Relaxed structures from a DFT study of an adlayer of AlF on Al-terminated Al3Ti(110)

They can include metastable forms and reference structures, such as a clean host or a free molecule. Learned potentials proposed many of the starting structures, and made any amorphous part.

A slab (Al84F18Ti18), relaxed in rev-vdW-DF2 with the first 48 atoms held:
120
Lattice="10.842 0 0 -2.7105 12.9145 0 0 0 25" pbc="T T F"
Al 1.355 2.152 6
Al 4.066 2.152 6
Al 6.776 2.152 6
Al 9.487 2.152 6
Al -1.355 6.457 6
Al 1.355 6.457 6
Al 4.066 6.457 6
Al 6.776 6.457 6
Al -1.355 10.762 6
Al 1.355 10.762 6
Al 4.066 10.762 6
Al 6.776 10.762 6
Al 0 0 7.355
Ti 2.711 0 7.355
Al 5.421 0 7.355
Ti 8.132 0 7.355
Ti 0 4.305 7.355
Al 2.71 4.305 7.355
Ti 5.421 4.305 7.355
Al 8.132 4.305 7.355
Al 0 8.61 7.355
Ti 2.711 8.61 7.355
Al 5.421 8.61 7.355
Ti 8.131 8.61 7.355
Al 1.355 2.152 8.71
Al 4.066 2.152 8.71
Al 6.776 2.152 8.71
Al 9.487 2.152 8.71
Al -1.355 6.457 8.71
Al 1.355 6.457 8.71
Al 4.066 6.457 8.71
Al 6.776 6.457 8.71
Al -1.355 10.762 8.71
Al 1.355 10.762 8.71
Al 4.066 10.762 8.71
Al 6.776 10.762 8.71
Ti 0 0 10.066
Al 2.711 0 10.066
Ti 5.421 0 10.066
Al 8.132 0 10.066
Al 0 4.305 10.066
Ti 2.71 4.305 10.066
Al 5.421 4.305 10.066
Ti 8.132 4.305 10.066
Ti 0 8.61 10.066
Al 2.711 8.61 10.066
Ti 5.421 8.61 10.066
Al 8.131 8.61 10.066
Al 4.086 6.473 11.32
Al 1.345 2.138 11.357
Al 6.761 2.149 11.402
Al 9.476 2.15 11.432
Al -1.341 6.448 11.378
Al 1.365 6.454 11.387
Al 6.789 6.465 11.408
Al -1.347 10.756 11.413
Al 4.061 10.769 11.426
Al 6.78 10.769 11.412
Al 4.052 2.159 11.473
Al 1.354 10.763 11.489
Ti 0.027 4.306 12.67
Al 2.72 4.356 12.707
Al 5.366 0.021 12.835
Ti 5.428 4.331 12.756
Al 8.151 4.334 12.75
Al 0.028 8.55 12.793
Ti 2.77 8.585 12.8
Al 5.456 8.637 12.796
Ti 8.181 8.573 12.788
Al 8.082 12.91 12.804
Ti 2.652 0.036 13.018
Ti 8.087 0.048 12.961
Al 1.345 2.388 13.939
Al 4.149 6.432 13.886
Al 6.818 2.367 14.046
Al -1.209 6.262 14.083
Al 6.941 6.399 14.119
Al 1.453 6.452 14.08
Al 6.739 10.533 14.124
Al -1.364 10.707 14.112
Al 4.005 10.833 14.146
Al 9.508 2.372 14.214
Al 4.056 2.232 14.333
Al 1.324 10.306 14.289
Al 6.769 12.837 15.331
Al 1.233 0.22 15.442
Al 2.72 4.326 15.411
Al 3.789 8.562 15.443
Al 1.358 12.628 15.444
Al 5.696 4.536 15.492
Al 9.063 8.448 15.46
Al 6.603 0.245 15.669
Al 8.471 4.5 15.872
Al 0.319 5.014 16.127
Al 6.415 8.06 16.091
F 4.093 5.26 16.288
Al 0.758 7.894 16.529
Al 7.905 10.543 16.598
Al -0.207 2.474 16.729
F 2.579 8.043 16.732
Al -0.183 10.466 16.717
F 5.328 12.457 16.796
F 1.26 1.359 16.927
Al 5.008 10.562 16.853
Al 4.813 2.108 16.999
F 5.712 3.677 17.132
F 0.639 12.006 17.136
F 6.355 1.235 17.266
F 0.546 6.36 17.451
F 8.229 5.103 17.712
F 6.47 7.182 17.773
F 0.589 9.239 17.794
F -1.609 10.843 17.832
F 6.559 10.539 17.859
F 3.805 10.503 18.013
F 9.701 2.067 18.058
F 3.798 1.994 18.304
F 9.003 7.55 18.693
Al 7.76 6.444 18.752
F 7.128 5.901 20.168

A slab (Al84F18Ti18), relaxed in rev-vdW-DF2 with the first 48 atoms held:
120
Lattice="10.842 0 0 -2.7105 12.9145 0 0 0 25" pbc="T T F"
Al 1.355 2.152 6
Al 4.066 2.152 6
Al 6.776 2.152 6
Al 9.487 2.152 6
Al -1.355 6.457 6
Al 1.355 6.457 6
Al 4.066 6.457 6
Al 6.776 6.457 6
Al -1.355 10.762 6
Al 1.355 10.762 6
Al 4.066 10.762 6
Al 6.776 10.762 6
Al 0 0 7.355
Ti 2.711 0 7.355
Al 5.421 0 7.355
Ti 8.132 0 7.355
Ti 0 4.305 7.355
Al 2.71 4.305 7.355
Ti 5.421 4.305 7.355
Al 8.132 4.305 7.355
Al 0 8.61 7.355
Ti 2.711 8.61 7.355
Al 5.421 8.61 7.355
Ti 8.131 8.61 7.355
Al 1.355 2.152 8.71
Al 4.066 2.152 8.71
Al 6.776 2.152 8.71
Al 9.487 2.152 8.71
Al -1.355 6.457 8.71
Al 1.355 6.457 8.71
Al 4.066 6.457 8.71
Al 6.776 6.457 8.71
Al -1.355 10.762 8.71
Al 1.355 10.762 8.71
Al 4.066 10.762 8.71
Al 6.776 10.762 8.71
Ti 0 0 10.066
Al 2.711 0 10.066
Ti 5.421 0 10.066
Al 8.132 0 10.066
Al 0 4.305 10.066
Ti 2.71 4.305 10.066
Al 5.421 4.305 10.066
Ti 8.132 4.305 10.066
Ti 0 8.61 10.066
Al 2.711 8.61 10.066
Ti 5.421 8.61 10.066
Al 8.131 8.61 10.066
Al 4.072 2.149 11.384
Al 9.492 2.149 11.384
Al 1.365 2.153 11.398
Al 6.786 2.154 11.398
Al 1.349 6.46 11.43
Al 4.06 6.451 11.4
Al 6.771 6.46 11.43
Al 9.481 6.451 11.401
Al 1.345 10.761 11.359
Al 6.766 10.761 11.36
Al -1.371 10.773 11.465
Al 4.05 10.772 11.465
Ti 0.033 4.302 12.648
Ti 5.453 4.302 12.648
Al 2.749 4.297 12.718
Al 8.17 4.298 12.718
Al -0.005 0.061 12.805
Al 5.416 0.061 12.805
Al -0.094 8.543 12.757
Al 5.327 8.543 12.757
Ti 2.708 0.042 13.024
Ti 8.129 0.041 13.024
Ti 2.632 8.567 12.997
Ti 8.053 8.567 12.997
Al 1.38 10.765 13.913
Al 6.801 10.766 13.914
Al 4.1 2.299 14.081
Al 9.521 2.3 14.08
Al 1.419 2.391 14.063
Al 6.84 2.391 14.062
Al -1.268 6.156 14.088
Al 4.152 6.156 14.088
Al 1.453 6.207 14.239
Al 6.875 6.207 14.239
Al -1.335 10.609 14.312
Al 4.087 10.609 14.312
Al 0.846 8.548 15.342
Al 6.268 8.549 15.342
Al 1.205 0.064 15.414
Al 6.627 0.065 15.414
Al 1.28 12.881 15.498
Al 6.7 12.881 15.499
Al 0.077 4.213 15.562
Al 5.498 4.214 15.56
Al 3.676 8.216 15.58
Al 9.096 8.217 15.58
Al 2.862 4.194 15.716
Al 8.284 4.195 15.716
Al -0.402 10.502 16.919
Al 5.019 10.502 16.92
F 1.06 9.427 17.01
F 6.481 9.428 17.01
F 0.648 11.954 17.037
F 6.067 11.955 17.039
Al 1.631 6.258 17.109
Al 7.052 6.259 17.109
F 2.972 7.486 17.149
F 1.445 0.885 17.157
F 6.865 0.887 17.156
F 8.393 7.487 17.15
Al -0.211 1.533 17.342
Al 5.209 1.537 17.338
F 0.136 3.259 17.282
F 5.56 3.263 17.28
F 2.665 4.849 17.514
F 8.085 4.85 17.514
F -1.384 10.374 18.247
F 4.036 10.372 18.246
F 0.516 6.574 18.291
F 5.936 6.574 18.291
F 4.454 1.206 18.766
F 9.878 1.202 18.771

A slab (Al84F18Ti18), relaxed in rev-vdW-DF2 with the first 48 atoms held:
120
Lattice="10.842 0 0 -2.7105 12.9145 0 0 0 25" pbc="T T F"
Al 1.355 2.152 6
Al 4.066 2.152 6
Al 6.776 2.152 6
Al 9.487 2.152 6
Al -1.355 6.457 6
Al 1.355 6.457 6
Al 4.066 6.457 6
Al 6.776 6.457 6
Al -1.355 10.762 6
Al 1.355 10.762 6
Al 4.066 10.762 6
Al 6.776 10.762 6
Al 0 0 7.355
Ti 2.711 0 7.355
Al 5.421 0 7.355
Ti 8.132 0 7.355
Ti 0 4.305 7.355
Al 2.71 4.305 7.355
Ti 5.421 4.305 7.355
Al 8.132 4.305 7.355
Al 0 8.61 7.355
Ti 2.711 8.61 7.355
Al 5.421 8.61 7.355
Ti 8.131 8.61 7.355
Al 1.355 2.152 8.71
Al 4.066 2.152 8.71
Al 6.776 2.152 8.71
Al 9.487 2.152 8.71
Al -1.355 6.457 8.71
Al 1.355 6.457 8.71
Al 4.066 6.457 8.71
Al 6.776 6.457 8.71
Al -1.355 10.762 8.71
Al 1.355 10.762 8.71
Al 4.066 10.762 8.71
Al 6.776 10.762 8.71
Ti 0 0 10.066
Al 2.711 0 10.066
Ti 5.421 0 10.066
Al 8.132 0 10.066
Al 0 4.305 10.066
Ti 2.71 4.305 10.066
Al 5.421 4.305 10.066
Ti 8.132 4.305 10.066
Ti 0 8.61 10.066
Al 2.711 8.61 10.066
Ti 5.421 8.61 10.066
Al 8.131 8.61 10.066
Al 1.348 2.146 11.401
Al 4.061 2.159 11.449
Al 6.781 2.167 11.416
Al -1.348 6.457 11.435
Al 1.361 6.46 11.392
Al 4.072 6.46 11.355
Al 6.783 6.457 11.386
Al 1.354 10.749 11.449
Al 4.071 10.748 11.404
Al -1.349 10.779 11.412
Al 6.784 10.77 11.403
Al 9.487 2.151 11.475
Al 2.704 4.29 12.736
Ti 8.175 8.623 12.736
Al 2.693 12.91 12.692
Ti 5.405 12.903 12.738
Ti 2.706 0.003 12.793
Ti 0.029 4.319 12.773
Al 0.022 8.611 12.831
Ti 2.764 8.625 12.84
Al 5.465 8.649 12.79
Al 10.814 0.02 12.901
Al 8.145 4.332 12.859
Ti 5.434 4.291 12.953
Al 4.166 6.477 13.931
Al 1.474 6.486 14.047
Al 6.855 6.517 14.036
Al 6.799 2.059 14.056
Al 1.366 2.165 14.075
Al 6.808 10.586 14.117
Al -1.345 10.826 14.137
Al 4.067 10.876 14.149
Al -1.23 6.378 14.166
Al 1.369 10.725 14.187
Al 4.09 2.06 14.278
Al 9.505 2.465 14.419
Al 6.129 12.898 15.271
Al 0.706 4.399 15.427
Al 3.923 8.632 15.44
Al 8.676 8.577 15.408
Al 2.733 12.841 15.39
Al 2.5 0.104 15.518
Al 3.288 4.401 15.476
Al 6.243 4.325 15.774
Al 0.93 8.42 15.806
Al 0.214 0.931 16.312
Al 6.279 8.012 16.338
Al 8.223 5.972 16.371
F 4.633 4.971 16.621
F 2.58 8.304 16.64
Al 7.676 11.03 16.578
F 5.089 12.694 16.822
Al -0.571 10.394 16.858
Al 4.646 10.893 16.94
Al 4.456 1.992 17.022
F -0.155 4.357 17.048
F 5.964 2.963 17.057
Al 9.315 3.108 17.088
F 0.305 11.921 17.068
F 5.305 0.424 17.221
F 0.401 9.154 17.619
F 6.281 10.673 17.745
F -0.345 1.866 17.772
F -1.933 10.865 17.953
F 8.44 6.272 18.2
F 6.218 7.697 18.189
F 3.552 10.686 18.172
F 3.485 2.358 18.316
F 8.371 3.361 18.434
Al 7.497 7.248 19.353
F 8.389 8.607 19.646
F 6.853 6.31 20.535

A slab (Al84F18Ti18), relaxed in rev-vdW-DF2 with the first 48 atoms held:
120
Lattice="10.842 0 0 -2.7105 12.9145 0 0 0 25" pbc="T T F"
Al 1.355 2.152 6
Al 4.066 2.152 6
Al 6.776 2.152 6
Al 9.487 2.152 6
Al -1.355 6.457 6
Al 1.355 6.457 6
Al 4.066 6.457 6
Al 6.776 6.457 6
Al -1.355 10.762 6
Al 1.355 10.762 6
Al 4.066 10.762 6
Al 6.776 10.762 6
Al 0 0 7.355
Ti 2.711 0 7.355
Al 5.421 0 7.355
Ti 8.132 0 7.355
Ti 0 4.305 7.355
Al 2.71 4.305 7.355
Ti 5.421 4.305 7.355
Al 8.132 4.305 7.355
Al 0 8.61 7.355
Ti 2.711 8.61 7.355
Al 5.421 8.61 7.355
Ti 8.131 8.61 7.355
Al 1.355 2.152 8.71
Al 4.066 2.152 8.71
Al 6.776 2.152 8.71
Al 9.487 2.152 8.71
Al -1.355 6.457 8.71
Al 1.355 6.457 8.71
Al 4.066 6.457 8.71
Al 6.776 6.457 8.71
Al -1.355 10.762 8.71
Al 1.355 10.762 8.71
Al 4.066 10.762 8.71
Al 6.776 10.762 8.71
Ti 0 0 10.066
Al 2.711 0 10.066
Ti 5.421 0 10.066
Al 8.132 0 10.066
Al 0 4.305 10.066
Ti 2.71 4.305 10.066
Al 5.421 4.305 10.066
Ti 8.132 4.305 10.066
Ti 0 8.61 10.066
Al 2.711 8.61 10.066
Ti 5.421 8.61 10.066
Al 8.131 8.61 10.066
Al 6.752 10.752 11.337
Al 6.802 2.148 11.389
Al 1.367 2.158 11.377
Al 4.078 2.162 11.416
Al 1.349 6.468 11.425
Al 4.062 6.451 11.395
Al 6.774 6.452 11.357
Al 9.478 6.458 11.441
Al 1.335 10.758 11.385
Al 4.045 10.751 11.44
Al 9.504 2.146 11.454
Al -1.383 10.788 11.47
Ti 2.73 0.043 12.741
Al 5.44 0.063 12.655
Ti 0.045 4.314 12.702
Al 2.725 4.277 12.847
Ti 5.481 4.261 12.792
Al 8.177 4.257 12.764
Al -0.098 8.591 12.836
Al 5.351 8.568 12.786
Ti 5.429 12.88 12.801
Al 0.014 0.117 12.871
Ti 2.649 8.618 12.988
Ti 8.041 8.629 12.988
Al 6.843 10.882 13.872
Al 1.448 2.117 14.043
Al 6.909 2.053 14.038
Al 4.139 6.255 14.05
Al 6.846 6.324 13.973
Al 1.416 11.001 13.984
Al 9.542 6.112 14.147
Al 1.453 6.429 14.206
Al 4.097 10.758 14.228
Al 4.184 2.14 14.255
Al -1.326 10.912 14.305
Al 9.563 2.5 14.397
Al 0.693 4.244 15.309
Al 8.957 0.074 15.407
Al 6.517 8.686 15.383
Al 0.994 8.784 15.364
Al 2.973 12.858 15.355
Al 2.71 0.165 15.501
Al 5.889 4.186 15.496
Al -1.545 8.374 15.495
Al 3.783 8.418 15.468
Al 3.255 4.365 15.938
Al 0.37 0.912 16.295
Al 8.169 5.885 16.401
Al 5.369 6.45 16.63
F 6.537 9.773 16.94
Al 4.911 10.583 16.931
Al 4.693 1.984 17.042
F 6.097 3.098 17.025
F -0.018 4.265 16.986
Al 1.669 6.541 17.049
F 1.122 9.728 17.009
Al -0.468 10.592 16.973
F 5.561 12.252 16.969
F 8.604 7.484 17.106
F 2.979 7.817 17.104
F 0.355 12.185 17.142
F 5.672 0.467 17.159
Al 9.405 3.018 17.187
F 8.516 4.63 17.62
F 2.762 5.231 17.597
F 0.003 1.941 17.738
F 8.317 2.064 18.026
F 0.529 6.846 18.214
F 5.485 6.778 18.265
F -1.439 10.346 18.29
F 4.052 10.33 18.318
F 3.741 2.207 18.381
